Relaxed structures: Im-3m Cr(100) on Pm-3m BaNbO3(100)

2 cells of Cr(100) on 1 of BaNbO3(100), with [01-1] along [010]; the film is strained by −2.1% and −2.1% in the plane and +2.3% along its normal. The learned potential PET-MAD placed the film on the substrate, for up to three pairs of terminations. DFT then relaxed up to 6 Å on each side of the interface, with the rest of the substrate held and the rest of the film rigid, and the same atoms of each slab alone.

The interface (Ba3Cr16Nb3O9), relaxed in r2SCAN+rVV10:
31
Lattice="4.0871 0 0 0 4.0871 0 0 0 35.84" pbc="T T F"
O 2.041 2.039 6.575
Ba 0.006 4.086 6.659
O 0 2.042 8.588
Nb 2.043 2.041 8.588
O 2.045 4.084 8.588
O 2.043 2.043 10.639
Ba 4.085 4.083 10.673
Nb 2.042 2.042 12.726
O 4.086 2.042 12.685
O 2.042 4.086 12.685
O 2.043 2.044 14.723
Ba 4.087 0 14.848
O 2.043 0.001 16.766
O 0 2.045 16.766
Nb 2.043 2.045 16.904
Cr 2.044 0.002 18.729
Cr 0 2.046 18.729
Cr 0 0.003 20.146
Cr 2.043 2.046 20.135
Cr 2.044 0.003 21.627
Cr 0 2.046 21.627
Cr 0 0.003 23.114
Cr 2.044 2.046 23.106
Cr 2.044 0.003 24.581
Cr 0 2.046 24.581
Cr 0 0.003 26.09
Cr 2.044 2.046 26.09
Cr 2.044 0.003 27.599
Cr 0 2.046 27.599
Cr 0 0.003 29.107
Cr 2.044 2.046 29.107

The strained slab of Im-3m Cr(100) alone (Cr16), relaxed in r2SCAN+rVV10:
16
Lattice="4.0871 0 0 0 4.0871 0 0 0 24" pbc="T T F"
Cr 2.043 0.005 6.785
Cr 0 2.048 6.785
Cr 0 0.005 8.271
Cr 2.043 2.048 8.271
Cr 2.043 0.005 9.776
Cr 0 2.048 9.776
Cr 0 0.005 11.267
Cr 2.043 2.048 11.267
Cr 2.043 0.005 12.754
Cr 0 2.048 12.754
Cr 0 0.005 14.263
Cr 2.043 2.048 14.263
Cr 2.043 0.005 15.772
Cr 0 2.048 15.772
Cr 0 0.005 17.281
Cr 2.043 2.048 17.281
